Relaxed point defects in K2GaCuLi2Se4 (Ibam)

Each is one defect in a periodic cell, named by the atoms that it adds and removes. Nearby atoms may have rearranged, and its site needn't be the most stable one. Unless it was free, the lattice is the bulk crystal's, which may come from another functional.

Se in place of one K atom (Cu6Ga6K11Li12Se25, charge -1), loosely relaxed in r2SCAN:
60
Lattice="0 11.6891 0 8.6879 5.8445 -6.8911 -8.6879 5.8445 -6.8911" pbc="T T T"
Se 1.202 14.699 -12.554
Se -1.415 10.244 -11.884
Se 1.62 12.485 -11.774
Se 1.519 18.928 -11.764
Se -1.693 16.311 -11.689
Li 2.852 14.568 -10.499
Li 2.908 8.846 -10.376
Li -2.948 8.919 -10.416
Cu -2.831 11.713 -10.402
Li -0.042 14.939 -10.418
Ga 2.919 17.543 -10.362
Li -0.032 20.332 -10.381
Ga -0.14 11.585 -10.33
Li -2.947 14.583 -10.325
Ga -3.063 17.64 -10.306
Cu -0.04 17.623 -10.276
Cu 3.167 11.565 -10.09
Se -4.387 10.375 -8.966
Se -1.321 13.165 -8.982
Se 1.36 10.287 -8.921
Se -4.356 16.175 -8.852
Se 1.53 16.191 -8.89
Se 4.31 18.946 -8.923
Se -1.624 19.019 -8.892
Se 4.482 13.154 -8.839
K -7.178 15.968 -7.103
K 7.256 7.364 -6.977
K -4.558 7.517 -6.964
K 1.406 7.292 -6.928
K -1.525 10.338 -6.897
K 4.331 10.316 -6.87
K 7.481 12.925 -6.909
K -4.448 12.984 -6.891
K 1.515 13.153 -6.941
K -1.455 16.226 -6.919
K 4.418 16.182 -6.93
Se 1.357 10.296 -4.986
Se -1.32 13.165 -4.978
Se -4.222 4.429 -4.904
Se 1.514 4.523 -4.927
Se -1.578 7.285 -4.921
Se 4.281 7.283 -4.913
Se 4.32 13.182 -4.937
Se -4.256 10.395 -4.82
Li 0.022 3.087 -3.457
Cu -0.026 5.897 -3.485
Ga 2.885 5.893 -3.472
Li 0.002 8.686 -3.519
Li 2.875 8.917 -3.497
Cu -2.69 11.726 -3.458
Ga 0.009 11.711 -3.525
Cu 2.884 11.732 -3.498
Li -2.86 14.521 -3.477
Ga -2.876 5.862 -3.447
Li -2.858 8.914 -3.396
Li 2.846 14.58 -3.449
Se 1.516 7.291 -2.074
Se 1.342 13.071 -2.084
Se -1.522 4.479 -2.029
Se -1.293 10.297 -1.994

Se in place of one K atom (Cu6Ga6K11Li12Se25, charge -3), loosely relaxed in r2SCAN:
60
Lattice="0 11.6891 0 8.6879 5.8445 -6.8911 -8.6879 5.8445 -6.8911" pbc="T T T"
Se -1.209 10.183 -11.877
Se 1.364 13 -11.698
Se -1.651 16.195 -11.641
Se 1.507 19.011 -11.519
Li -2.841 20.502 -10.564
Cu -2.6 11.65 -10.462
Li 0.049 14.784 -10.484
Ga 0.056 11.609 -10.3
Cu 2.868 11.648 -10.285
Li 2.853 14.514 -10.335
Ga -3.078 17.52 -10.287
Ga 2.919 17.526 -10.263
Li -0.044 8.655 -10.175
Li 2.92 8.883 -10.194
Li -2.918 14.488 -10.247
Cu -0.09 17.569 -10.22
Se -4.267 10.307 -9.195
Se -1.323 13.092 -8.905
Se -4.413 16.075 -8.859
Se -1.711 18.945 -8.852
Se 4.372 18.913 -8.875
Se 4.322 13.089 -8.834
Se 1.492 16.156 -8.845
Se 1.337 10.229 -8.74
K 1.395 7.225 -6.882
K 7.569 7.661 -6.931
K -4.86 7.813 -6.932
K -1.602 10.309 -6.945
K 4.339 10.291 -6.918
K -5.08 12.366 -6.912
K 7.969 12.5 -6.891
K 1.444 13.159 -6.883
K -1.605 16.11 -6.86
K 4.601 16.148 -6.926
K -7.147 16.175 -6.936
Se -7.354 9.992 -6.809
Se -1.435 13.03 -5.072
Se -1.74 7.305 -4.968
Se 4.389 7.251 -4.976
Se 1.346 10.285 -5.047
Se 4.397 13.079 -5.031
Se -4.419 4.411 -4.938
Se 1.453 4.488 -4.843
Se -4.291 10.279 -4.643
Cu -0.204 5.941 -3.605
Ga 2.958 5.877 -3.59
Li -0.048 8.716 -3.631
Li 2.895 8.907 -3.617
Ga -0.032 11.725 -3.599
Cu 2.967 11.673 -3.552
Li -2.844 14.472 -3.595
Li 2.893 14.475 -3.6
Ga -3.1 5.868 -3.524
Cu -2.65 11.659 -3.403
Li -2.865 8.844 -3.232
Se 1.496 7.308 -2.311
Li 0.74 3.824 -2.214
Se -1.711 4.511 -2.156
Se 1.378 13.004 -2.203
Se -1.22 10.254 -1.965

Se in place of one K atom (Cu6Ga6K11Li12Se25, charge -2, atomic moments summing to 0.6 μB), loosely relaxed in r2SCAN:
60
Lattice="0 11.6891 0 8.6879 5.8445 -6.8911 -8.6879 5.8445 -6.8911" pbc="T T T"
Se -1.385 10.207 -11.859
Se 1.416 12.77 -11.776
Se -1.742 16.271 -11.707
Se 1.518 18.958 -11.727
Li 0.139 14.874 -10.83
Li 2.863 14.529 -10.579
Cu -2.828 11.665 -10.403
Ga 2.929 17.517 -10.39
Li -2.952 20.543 -10.445
Li 2.924 8.847 -10.324
Ga -0.076 11.592 -10.337
Cu 2.973 11.582 -10.251
Li -2.921 14.541 -10.31
Ga -3.105 17.562 -10.294
Cu -0.083 17.58 -10.316
Li -0.047 20.313 -10.321
Se -4.42 10.299 -9.03
Se -1.363 13.102 -8.977
Se 1.501 16.122 -9.003
Se 1.332 10.243 -8.865
Se 4.378 13.13 -8.915
Se 4.332 18.907 -8.945
Se -1.668 18.951 -8.891
Se -4.378 16.087 -8.819
K 1.456 13.153 -6.954
K -7.173 16.046 -6.955
K 4.443 16.148 -6.962
K 1.397 7.209 -6.936
K 7.359 7.396 -6.942
K -4.65 7.544 -6.923
K -1.534 10.304 -6.931
K 4.269 10.314 -6.918
K -4.507 12.873 -6.916
K 7.531 12.878 -6.886
K -1.474 16.138 -6.894
Se -7.416 9.62 -6.241
Se -1.362 13.09 -5.066
Se 4.299 7.275 -4.954
Se 1.36 10.292 -4.96
Se 4.33 13.133 -4.997
Se -4.26 4.424 -4.913
Se 1.438 4.499 -4.854
Se -1.613 7.292 -4.938
Se -4.228 10.353 -4.807
Ga 2.909 5.868 -3.554
Ga -0.03 11.76 -3.564
Li 2.796 14.485 -3.583
Ga -2.942 5.861 -3.468
Cu -0.179 5.86 -3.493
Li -0.006 8.682 -3.516
Li 2.867 8.876 -3.501
Cu -2.642 11.686 -3.474
Cu 2.97 11.679 -3.497
Li -2.758 14.493 -3.527
Li -2.858 8.899 -3.351
Se 1.496 7.214 -2.113
Se 1.379 13.001 -2.111
Se -1.645 4.482 -1.991
Se -1.272 10.282 -1.968
Li 0.849 3.864 -1.817

Se in place of one Li atom (Cu6Ga6K12Li11Se25, charge +3), loosely relaxed in r2SCAN:
60
Lattice="0 11.6891 0 8.6879 5.8445 -6.8911 -8.6879 5.8445 -6.8911" pbc="T T T"
Se -1.32 10.264 -11.859
Se -1.633 16.288 -11.863
Se 1.503 18.865 -11.795
Se 1.461 12.985 -11.654
Cu -2.929 11.685 -10.457
Ga 3.051 17.597 -10.485
Li -2.859 8.859 -10.39
Li -3.014 14.51 -10.405
Se 0.003 14.993 -10.365
Cu -0.01 17.447 -10.354
Li 2.846 8.85 -10.293
Ga -0.012 11.518 -10.329
Li 3.014 14.5 -10.283
Li -0.005 20.296 -10.35
Cu 2.909 11.682 -10.201
Ga -3.06 17.604 -10.213
Se -4.351 10.347 -8.967
Se -1.474 12.987 -9.009
Se -4.278 16.073 -8.872
Se 1.613 16.274 -8.855
Se -1.506 18.865 -8.902
Se 4.233 18.88 -8.866
Se 1.303 10.252 -8.821
Se 4.431 13.074 -8.815
K -7.233 10.285 -7.052
K 7.186 7.226 -7
K 7.337 13.176 -7.034
K -7.186 16.058 -7.03
K -4.361 7.247 -6.915
K 4.183 10.25 -6.944
K -4.333 13.092 -6.889
K 1.342 7.322 -6.767
K -1.515 10.209 -6.768
K 1.476 13.062 -6.799
K 4.484 16.092 -6.839
K -1.464 16.125 -6.744
Se 4.245 7.229 -4.969
Se 1.519 4.433 -4.927
Se -1.543 7.215 -4.865
Se -4.42 10.218 -4.937
Se 1.366 10.308 -4.883
Se 4.429 13.047 -4.922
Se -1.413 13.081 -4.9
Se -4.363 4.512 -4.822
Li -0.01 3.022 -3.455
Ga 2.869 5.85 -3.5
Li -0.003 8.661 -3.45
Li 2.862 8.864 -3.473
Cu -2.921 11.68 -3.471
Ga -0.008 11.703 -3.454
Li 2.897 14.51 -3.482
Ga -2.884 5.849 -3.402
Cu 0.012 5.83 -3.443
Li -2.872 8.854 -3.433
Cu 2.881 11.701 -3.438
Li -2.917 14.497 -3.412
Se -1.534 4.437 -1.979
Se 1.541 7.228 -2.028
Se -1.382 10.313 -2.025
Se 1.389 13.089 -2.001

Se in place of one Li atom (Cu6Ga6K12Li11Se25, charge -1), relaxed in r2SCAN:
60
Lattice="0 11.6891 0 8.6879 5.8445 -6.8911 -8.6879 5.8445 -6.8911" pbc="T T T"
Se -1.777 16.107 -12.09
Se 1.409 12.906 -11.937
Se -1.354 10.192 -11.735
Se 1.474 18.784 -11.646
Cu -0.319 17.311 -10.531
Ga 0.015 11.713 -10.388
Cu 2.95 11.671 -10.44
Li -2.796 14.455 -10.428
Li 2.639 14.52 -10.369
Ga -2.923 17.475 -10.449
Ga 3.179 17.696 -10.353
Li -2.929 8.812 -10.281
Li 2.927 8.895 -10.345
Cu -3.048 11.579 -10.334
Li -0.005 20.284 -10.254
Se 0.518 15.386 -9.22
Se -1.516 12.873 -8.955
Se 4.362 13.115 -8.95
Se -4.257 16.094 -8.951
Se -4.547 10.201 -8.868
Se 1.397 10.299 -8.923
Se -1.576 18.858 -8.901
Se 4.522 19.156 -8.909
Se 2.335 16.664 -8.412
K -4.43 7.19 -6.953
K 4.198 10.35 -7.007
K -4.305 13.045 -6.974
K 1.445 13.119 -6.972
K 7.259 13.065 -6.952
K -1.538 10.244 -6.938
K -7.213 16.036 -6.928
K 7.207 7.227 -6.832
K 1.321 7.455 -6.752
K -7.376 10.205 -6.752
K -1.475 16.167 -6.831
K 4.703 16.012 -6.602
Se -4.256 4.406 -4.993
Se -4.399 10.297 -4.955
Se -1.332 13.08 -4.975
Se 1.492 4.429 -4.918
Se 4.207 7.192 -4.915
Se -1.561 7.267 -4.9
Se 1.346 10.28 -4.895
Se 4.356 13.103 -4.902
Li -2.799 14.583 -3.577
Li -0.002 3.03 -3.47
Ga 2.853 5.804 -3.454
Ga -2.964 5.863 -3.498
Cu 0.042 5.86 -3.478
Li 2.904 8.847 -3.468
Li -2.965 8.899 -3.46
Ga -0.026 11.686 -3.474
Cu -2.898 11.755 -3.515
Li 2.828 14.474 -3.464
Li -0.028 8.658 -3.428
Cu 2.89 11.664 -3.445
Se -1.527 4.514 -2.094
Se 1.52 7.242 -1.985
Se -1.404 10.299 -2.028
Se 1.324 13.058 -2.018

Se in place of one Li atom (Cu6Ga6K12Li11Se25, charge -3), loosely relaxed in r2SCAN:
60
Lattice="0 11.6891 0 8.6879 5.8445 -6.8911 -8.6879 5.8445 -6.8911" pbc="T T T"
Se 1.541 12.63 -11.948
Se -1.424 10.254 -11.703
Se 1.599 18.893 -11.642
Ga -2.965 17.54 -10.624
Cu 3.148 11.554 -10.494
Li 3.016 8.865 -10.4
Li -2.43 14.546 -10.378
Li -3.005 8.857 -10.275
Ga 0.004 11.716 -10.334
Li 2.389 14.561 -10.279
Se -0.027 15.188 -10.345
Cu 0.04 17.509 -10.317
Li 0 20.33 -10.338
Cu -3.13 11.547 -10.188
Ga 2.982 17.549 -10.064
Se 1.43 10.25 -8.978
Se 4.391 13.09 -9.006
Se -4.192 16.153 -8.974
Se -1.584 18.879 -9.033
Se 4.488 19.145 -8.876
Se -4.592 10.16 -8.702
Se -1.53 12.608 -8.71
Se 2.201 16.423 -8.189
K -1.147 16.016 -7.35
K 3.925 10.387 -7.129
K 1.448 13.25 -7.123
K 7.2 13.249 -7.056
K -7.168 15.952 -6.967
K -4.375 7.14 -6.944
K -4.301 12.986 -6.852
K -1.519 10.09 -6.804
K 1.484 7.377 -6.742
K 7.252 7.43 -6.627
K 4.768 16.229 -6.649
K -7.551 10.206 -6.443
Se 6.485 10.603 -5.634
Se -4.086 4.317 -5.085
Se -1.52 7.261 -4.936
Se 1.388 10.274 -4.857
Se -1.302 13.034 -4.925
Se 4.194 13.293 -4.888
Se 1.524 4.493 -4.793
Se 4.298 7.235 -4.778
Se -4.494 10.312 -4.825
Ga -2.911 5.818 -3.54
Li -2.984 8.882 -3.488
Cu -2.977 11.737 -3.472
Li -2.772 14.529 -3.545
Li 0.002 3.031 -3.448
Cu 0.009 5.88 -3.438
Li 0.001 8.648 -3.442
Li 2.979 8.879 -3.412
Ga 0.003 11.677 -3.443
Cu 2.949 11.731 -3.414
Li 2.772 2.838 -3.336
Ga 2.919 5.812 -3.348
Se -1.512 4.497 -2.103
Se 1.534 7.263 -1.951
Se -1.39 10.282 -2.039
Se 1.298 13.04 -1.954

Se in place of one Li atom (Cu6Ga6K12Li11Se25, charge -2, atomic moments summing to 0.7 μB), loosely relaxed in r2SCAN:
60
Lattice="0 11.6891 0 8.6879 5.8445 -6.8911 -8.6879 5.8445 -6.8911" pbc="T T T"
Se 1.472 12.735 -11.918
Se -1.415 10.265 -11.738
Se 1.636 18.947 -11.67
Cu 3.082 11.587 -10.48
Ga -2.992 17.535 -10.545
Li 3.007 8.884 -10.355
Se -0.03 15.497 -10.364
Li -2.997 8.882 -10.325
Ga 0.004 11.695 -10.333
Li -2.49 14.529 -10.322
Li 2.475 14.539 -10.346
Cu 0.047 17.798 -10.306
Li 0.001 20.4 -10.34
Cu -3.058 11.586 -10.2
Ga 2.99 17.534 -10.129
Se 4.406 13.073 -9.005
Se -1.622 18.936 -9.011
Se 1.422 10.262 -8.943
Se -4.207 16.144 -8.926
Se -4.555 10.182 -8.761
Se 4.431 19.073 -8.847
Se -1.46 12.727 -8.74
Se 2.128 16.251 -8.345
K -1.205 16.089 -7.238
K 4.016 10.349 -7.128
K 1.48 13.132 -6.979
K 7.193 13.159 -7.002
K -4.403 7.168 -6.906
K -4.275 13.014 -6.883
K -7.176 15.984 -6.942
K 1.497 7.298 -6.789
K 7.214 7.295 -6.788
K -1.509 10.126 -6.833
K 4.672 16.188 -6.661
K -7.485 10.264 -6.559
Se 6.553 10.426 -5.454
Se -4.121 4.335 -5.029
Se -1.51 7.242 -4.939
Se -4.485 10.3 -4.866
Se 1.394 10.26 -4.862
Se -1.33 13.028 -4.904
Se 4.246 13.226 -4.924
Se 1.518 4.468 -4.823
Se 4.286 7.219 -4.775
Ga -2.896 5.817 -3.527
Li -2.973 8.87 -3.496
Cu -2.975 11.707 -3.462
Li -2.804 14.507 -3.502
Li -0.001 3.02 -3.446
Ga 2.9 5.812 -3.365
Cu 0.011 5.858 -3.436
Li 0.002 8.633 -3.441
Li 2.97 8.867 -3.404
Ga 0.003 11.657 -3.444
Cu 2.946 11.704 -3.425
Li 2.802 14.507 -3.379
Se -1.516 4.473 -2.07
Se -1.397 10.267 -2.033
Se 1.326 13.034 -1.975
Se 1.522 7.246 -1.944

Se in place of one Cu atom (Cu5Ga6K12Li12Se25, charge +3), relaxed in r2SCAN:
60
Lattice="0 11.6891 0 8.6879 5.8445 -6.8911 -8.6879 5.8445 -6.8911" pbc="T T T"
Se -1.429 10.292 -11.869
Se -1.435 16.09 -11.763
Se 1.57 18.932 -11.816
Se 1.286 13.033 -11.745
Li -0.047 20.303 -10.509
Li 2.899 14.668 -10.35
Li -2.908 8.866 -10.344
Cu -2.968 11.691 -10.337
Ga -0.332 11.687 -10.339
Se 2.92 11.689 -10.32
Li -2.908 14.514 -10.325
Ga -2.809 17.533 -10.333
Cu 0.038 17.532 -10.337
Ga 2.9 17.533 -10.337
Li 2.889 20.395 -10.321
Li -0.041 14.759 -10.175
Se -4.424 10.282 -8.902
Se 1.273 10.33 -8.93
Se 4.527 13.057 -8.935
Se 1.57 16.13 -8.86
Se -4.228 16.187 -8.89
Se -1.432 18.978 -8.91
Se -1.425 13.087 -8.807
Se 4.228 18.928 -8.849
K -4.346 7.33 -7.105
K -7.245 16.053 -7.102
K 7.083 7.212 -6.975
K -4.329 13.061 -6.954
K -1.291 16.163 -6.987
K -7.253 10.321 -6.948
K 1.436 7.212 -6.834
K -1.602 10.326 -6.808
K 7.393 13.058 -6.798
K 4.358 16.164 -6.829
K 4.342 10.206 -6.673
K 1.445 13.17 -6.676
Se -1.459 7.24 -4.98
Se 1.532 4.433 -4.882
Se 4.263 7.255 -4.877
Se -4.457 10.296 -4.935
Se 1.315 10.339 -4.898
Se 4.459 13.036 -4.884
Se -1.464 13.146 -4.865
Se -4.178 4.498 -4.831
Li -2.844 8.923 -3.634
Li 0.016 8.668 -3.454
Li 0.015 3.023 -3.436
Cu 0.091 5.844 -3.444
Ga 2.897 5.846 -3.444
Ga -2.541 5.852 -3.437
Li 2.89 8.899 -3.449
Cu -2.927 11.69 -3.446
Ga -0.091 11.692 -3.445
Cu 2.885 11.694 -3.446
Li 2.891 14.485 -3.435
Li -2.85 2.773 -3.26
Se 1.53 7.257 -2.007
Se -1.464 10.237 -2.026
Se 1.314 13.042 -1.989
Se -1.461 4.448 -1.912

Se in place of one Cu atom (Cu5Ga6K12Li12Se25, charge +1), loosely relaxed in r2SCAN:
60
Lattice="0 11.6891 0 8.6879 5.8445 -6.8911 -8.6879 5.8445 -6.8911" pbc="T T T"
Se -1.486 10.239 -11.914
Se 1.166 13.117 -11.904
Se 1.568 18.874 -11.812
Se -1.539 16.162 -11.676
Li -0.133 20.234 -10.578
Ga -0.184 11.75 -10.518
Li -2.936 8.88 -10.357
Li 2.907 14.309 -10.391
Cu -2.824 11.688 -10.349
Li -0.011 14.695 -10.333
Ga 2.917 17.445 -10.347
Cu 0.081 17.501 -10.282
Ga -2.935 17.552 -10.284
Li 2.831 20.38 -10.291
Li -2.908 14.517 -10.245
Se 3.167 11.326 -9.46
Se 1.056 10.179 -9.009
Se -4.437 10.313 -8.926
Se 1.59 16.046 -8.898
Se -1.507 18.949 -8.913
Se 4.243 18.899 -8.888
Se -1.389 13.072 -8.847
Se 4.857 13.359 -8.808
Se -4.302 16.167 -8.792
K 7.144 7.236 -6.964
K -4.463 7.324 -6.964
K -4.335 13.049 -6.96
K -1.302 16.126 -7.018
K -7.287 16.193 -6.977
K 1.437 7.226 -6.906
K -7.321 10.237 -6.897
K -1.586 10.324 -6.869
K 4.4 16.167 -6.876
K 7.405 13.052 -6.776
K 1.46 13.158 -6.783
K 4.434 10.193 -6.646
Se -1.441 7.223 -5.021
Se -4.469 10.245 -4.987
Se 1.542 4.461 -4.935
Se 1.379 10.334 -4.941
Se -1.44 13.146 -4.919
Se 4.406 13.072 -4.883
Se 4.274 7.265 -4.847
Se -4.364 4.691 -4.619
Li -2.803 8.978 -3.677
Li 0.007 3.048 -3.501
Cu 0.086 5.849 -3.473
Ga 2.882 5.865 -3.452
Li 0.027 8.684 -3.501
Cu -2.994 11.704 -3.536
Ga -0.014 11.737 -3.509
Li 2.888 14.523 -3.468
Li 2.884 8.914 -3.422
Cu 2.893 11.711 -3.432
Li -2.897 14.531 -3.358
Ga -2.573 6.006 -3.327
Se -1.389 10.338 -2.127
Se 1.342 13.116 -2.051
Se -1.44 4.433 -1.96
Se 1.507 7.267 -2.006

Se in place of one Ga atom (Cu6Ga5K12Li12Se25, charge +1), relaxed in r2SCAN:
60
Lattice="0 11.6891 0 8.6879 5.8445 -6.8911 -8.6879 5.8445 -6.8911" pbc="T T T"
Se -1.43 10.171 -11.892
Se 1.435 13.192 -11.903
Se -1.502 16.139 -11.807
Se 1.506 18.934 -11.79
Li 2.902 8.828 -10.351
Li -2.899 14.552 -10.367
Li -2.898 8.826 -10.307
Cu -2.597 11.689 -10.337
Se 0.005 11.688 -10.335
Cu 2.604 11.688 -10.335
Li 2.902 14.549 -10.319
Li 0 14.767 -10.348
Ga -2.848 17.533 -10.336
Cu -0.006 17.533 -10.337
Ga 2.856 17.533 -10.337
Li 0 20.299 -10.324
Se -4.33 10.347 -8.919
Se 4.335 13.037 -8.922
Se -4.237 16.148 -8.913
Se 1.505 16.132 -8.882
Se -1.503 18.927 -8.865
Se 4.235 18.915 -8.896
Se 1.435 10.184 -8.767
Se -1.433 13.207 -8.782
K 7.157 7.269 -6.979
K 7.279 13.046 -6.955
K -7.158 16.11 -6.977
K -4.347 7.26 -6.942
K -7.275 10.341 -6.95
K 4.353 16.112 -6.938
K 1.413 7.191 -6.832
K -1.53 10.264 -6.802
K 4.339 10.272 -6.84
K -4.335 13.108 -6.843
K 1.53 13.111 -6.805
K -1.41 16.175 -6.826
Se 1.55 4.447 -4.875
Se -4.353 4.495 -4.859
Se -1.545 7.234 -4.87
Se 4.357 7.185 -4.863
Se -4.454 10.305 -4.885
Se 1.378 10.285 -4.895
Se -1.365 13.077 -4.88
Se 4.451 13.072 -4.868
Li 2.926 8.861 -3.464
Li -2.923 14.509 -3.453
Li 0.004 3.038 -3.444
Ga -2.925 5.844 -3.446
Cu 0.012 5.844 -3.445
Ga 2.927 5.844 -3.445
Li 0.003 8.649 -3.447
Li -2.923 8.868 -3.438
Cu -2.907 11.689 -3.445
Ga 0.016 11.688 -3.445
Cu 2.878 11.689 -3.445
Li 2.926 14.516 -3.426
Se -1.545 4.452 -2.021
Se 1.549 7.24 -2.015
Se -1.367 10.3 -2.01
Se 1.377 13.092 -1.994

K in place of one Se atom (Cu6Ga6K13Li12Se23, charge +1), relaxed in r2SCAN:
60
Lattice="0 11.6891 0 8.6879 5.8445 -6.8911 -8.6879 5.8445 -6.8911" pbc="T T T"
Se -1.165 10.494 -11.77
Se -1.376 15.975 -11.813
Se 1.541 18.981 -11.85
Cu 0.086 17.509 -10.459
Li -2.782 8.936 -10.438
Ga -2.762 17.459 -10.381
Ga 2.79 17.526 -10.369
Li 0.06 20.476 -10.363
Li 2.813 8.922 -10.265
Cu -2.743 11.701 -10.326
Li -2.868 14.414 -10.312
Ga 0.302 11.932 -10.186
Li -0.134 14.727 -9.978
Cu 2.716 11.691 -9.938
Li 2.979 14.621 -9.899
Se -1.391 18.91 -9.015
Se -4.391 10.285 -8.929
Se -4.188 16.122 -8.93
Se 4.184 18.897 -8.949
Se 4.428 13.061 -8.779
Se 1.483 16.177 -8.793
Se -1.452 13.071 -8.71
Se 1.334 10.126 -8.635
K -3.991 7.237 -7.237
K -7.379 10.607 -7.129
K -7.231 15.85 -7.079
K 6.905 7.207 -7.029
K -1.485 10.296 -6.893
K -4.274 13.046 -6.899
K 1.388 7.241 -6.841
K 4.246 10.241 -6.834
K 1.45 13.035 -6.811
K 7.232 13.105 -6.836
K -1.397 16.058 -6.825
K 4.402 16.099 -6.795
K -6.807 7.597 -5.688
Se 1.527 4.381 -4.862
Se -1.565 7.222 -4.924
Se 4.286 7.214 -4.9
Se -4.634 10.133 -4.894
Se -4.545 4.699 -4.849
Se 1.335 10.353 -4.803
Se -1.451 13.044 -4.813
Se 4.476 13.009 -4.841
Cu -0.014 5.822 -3.502
Ga 2.93 5.815 -3.49
Ga -2.966 5.892 -3.461
Li -0.048 8.656 -3.492
Li -2.947 8.834 -3.496
Li 2.929 8.884 -3.499
Li -3.019 14.54 -3.488
Li -0.048 3.012 -3.413
Cu -3.026 11.639 -3.444
Ga -0.078 11.664 -3.37
Cu 2.898 11.666 -3.372
Li 2.918 14.457 -3.399
Se -1.607 4.469 -2.057
Se 1.528 7.264 -2.114
Se -1.472 10.24 -2.008
Se 1.327 13.067 -1.9

K in place of one Se atom (Cu6Ga6K13Li12Se23, charge +3), loosely relaxed in r2SCAN:
60
Lattice="0 11.6891 0 8.6879 5.8445 -6.8911 -8.6879 5.8445 -6.8911" pbc="T T T"
K 1.579 12.967 -12.18
Se 1.544 18.955 -11.991
Se -1.113 10.61 -11.923
Se -1.371 16.04 -11.871
Li 0.072 20.339 -10.569
Li -2.818 8.901 -10.47
Li -2.895 14.475 -10.466
Cu 0.097 17.599 -10.497
Li 2.818 20.532 -10.488
Cu -2.904 11.694 -10.423
Ga -2.749 17.511 -10.405
Ga 2.791 17.567 -10.436
Li 3.146 14.817 -9.871
Li -0.283 15.04 -9.927
Ga -0.445 11.341 -9.811
Cu 3.125 11.388 -9.792
Se -1.373 18.993 -9.054
Se -4.321 10.317 -8.976
Se -4.114 16.125 -8.954
Se 4.12 18.976 -8.996
Se 1.316 10.219 -8.802
Se 4.426 13.094 -8.787
Se -1.406 13.162 -8.799
Se 1.49 16.214 -8.842
K -4.067 7.306 -7.251
K -7.102 15.819 -7.276
K 6.879 7.347 -7.219
K -7.302 10.465 -7.147
K 7.278 13.05 -6.956
K -4.269 13.039 -6.916
K 1.376 7.242 -6.846
K 4.366 16.139 -6.848
K 4.317 10.262 -6.731
K 1.498 13.099 -6.743
K -1.404 16.145 -6.724
K -1.551 10.259 -6.597
Se 4.282 7.212 -4.963
Se 1.531 4.373 -4.879
Se -4.506 4.695 -4.92
Se -1.545 7.258 -4.931
Se -4.602 10.153 -4.916
Se 4.484 13.04 -4.868
Se 1.379 10.357 -4.799
Se -1.423 13.051 -4.779
Cu -0.007 5.82 -3.519
Ga 2.909 5.81 -3.524
Ga -2.921 5.92 -3.484
Li -0.01 8.655 -3.472
Li -2.887 8.861 -3.5
Li 2.95 8.864 -3.493
Li -3.007 14.565 -3.505
Li -0.016 3.018 -3.391
Cu -3.068 11.657 -3.442
Cu 2.936 11.681 -3.372
Li 2.929 14.463 -3.407
Ga -0.014 11.693 -3.344
Se -1.608 4.488 -2.08
Se 1.551 7.214 -2.12
Se -1.454 10.287 -2
Se 1.391 13.075 -1.825

K in place of one Se atom (Cu6Ga6K13Li12Se23, charge -1), loosely relaxed in r2SCAN:
60
Lattice="0 11.6891 0 8.6879 5.8445 -6.8911 -8.6879 5.8445 -6.8911" pbc="T T T"
Se -0.542 15.382 -12.041
Se -1.124 10.475 -11.771
Se 1.566 18.975 -11.831
Ga -2.91 17.215 -10.765
Cu -0.08 17.295 -10.592
Li -2.835 20.531 -10.521
Li -2.74 14.561 -10.367
Ga 2.772 17.526 -10.353
Cu -2.605 11.728 -10.319
Li 0.051 20.414 -10.314
Li 2.806 8.93 -10.248
Ga 0.31 11.883 -10.134
Cu 2.7 11.721 -9.879
Li 0.081 14.597 -9.892
Li 2.993 14.637 -9.929
Se -1.423 18.804 -9.175
Se -4.358 10.351 -8.989
Se 4.203 18.913 -8.952
Se 4.452 13.095 -8.777
Se -1.442 13.099 -8.665
Se -4.434 16.041 -8.711
Se 1.57 16.19 -8.72
Se 1.348 10.084 -8.574
K -4.024 7.257 -7.425
K -7.172 10.573 -7.229
K -7.282 15.809 -7.085
K 6.946 7.228 -7.033
K -1.479 16.166 -7.003
K 1.335 7.256 -6.864
K -1.494 10.302 -6.892
K -4.303 13.137 -6.94
K 4.219 10.292 -6.761
K 1.428 13.096 -6.79
K 4.403 16.133 -6.768
K 7.214 12.853 -6.638
K -6.772 7.488 -5.714
Se -1.646 7.298 -4.985
Se 4.173 13.311 -4.988
Se 4.316 7.267 -4.866
Se -4.594 10.17 -4.882
Se 1.406 4.523 -4.845
Se -4.575 4.731 -4.814
Se 1.34 10.386 -4.778
Se -1.45 13.088 -4.82
Ga -2.983 5.925 -3.465
Cu -0.211 5.873 -3.509
Ga 2.904 5.883 -3.506
Li -0.077 8.691 -3.536
Li -2.949 8.87 -3.472
Cu -2.997 11.666 -3.451
Li -3.043 14.57 -3.497
Li -0.097 3.068 -3.396
Li 2.911 8.911 -3.423
Ga -0.056 11.71 -3.369
Cu 3.177 11.726 -3.401
Li 2.815 14.58 -3.443
Se 1.423 7.253 -2.143
Se -1.677 4.478 -2.033
Se -1.457 10.27 -2.009
Se 1.306 13.132 -1.932
